Relaxed crystal structures

Ba2PbSbO6 (R-3), relaxed in r2SCAN:
{"group": "R-3", "cell": {"a": 6.042, "c": 14.709}, "sites": [["Ba", "6c", 0, 0, 0.2504], ["Pb", "3a", 0, 0, 0], ["Sb", "3b", 0, 0, 0.5], ["O", "18f", 0.2134, 0.3565, 0.0884]]}

Tl4Sb4O13 (F-43m), relaxed in r2SCAN:
{"group": "F-43m", "cell": {"a": 10.554}, "sites": [["Tl", "16e", 0.1287, 0.1287, 0.1287], ["Sb", "16e", 0.625, 0.625, 0.625], ["O", "4a", 0, 0, 0], ["O", "24f", 0.3077, 0, 0], ["O", "24g", 0.9409, 0.25, 0.25]]}

TlSb2O6 (P-31m), relaxed in r2SCAN:
{"group": "P-31m", "cell": {"a": 5.331, "c": 5.174}, "sites": [["Tl", "1a", 0, 0, 0], ["Sb", "2d", "1/3", "2/3", 0.5], ["O", "6k", 0.3745, 0, 0.2896]]}

Hg2Sb2O7 (Fd-3m), relaxed in r2SCAN:
{"group": "Fd-3m", "origin": 2, "cell": {"a": 10.398}, "sites": [["Hg", "16c", 0, 0, 0], ["Sb", "16d", 0.5, 0.5, 0.5], ["O", "8a", 0.125, 0.125, 0.125], ["O", "48f", 0.4302, 0.125, 0.125]]}

Sr2PbSbO6 (P21/c), relaxed in r2SCAN:
{"group": "P2_1/n", "cell": {"a": 5.848, "b": 5.977, "c": 8.321, "beta": 90.11}, "sites": [["Sr", "4e", 0.9888, 0.0445, 0.2494], ["Pb", "2c", 0, 0.5, 0], ["Sb", "2b", 0.5, 0, 0], ["O", "4e", 0.0898, 0.4683, 0.2691], ["O", "4e", 0.6873, 0.2728, 0.0514], ["O", "4e", 0.2251, 0.1904, 0.9563]]}

Tl3Sb4O12 (R-3), relaxed in r2SCAN:
{"group": "R-3", "cell": {"a": 5.336, "c": 37.614}, "sites": [["Tl", "3a", 0, 0, 0], ["Tl", "6c", 0, 0, 0.1382], ["Sb", "6c", 0, 0, 0.4018], ["Sb", "6c", 0, 0, 0.2649], ["O", "18f", 0.3734, 0, 0.0394], ["O", "18f", 0.6168, 0, 0.0979]]}

TlSb2O6 (P-31m), relaxed in r2SCAN:
{"group": "P-31m", "cell": {"a": 5.304, "c": 10.921}, "sites": [["Tl", "1a", 0, 0, 0], ["Tl", "1b", 0, 0, 0.5], ["Sb", "4h", "1/3", "2/3", 0.2208], ["O", "6k", 0.3615, 0, 0.1172], ["O", "6k", 0.6192, 0, 0.3161]]}
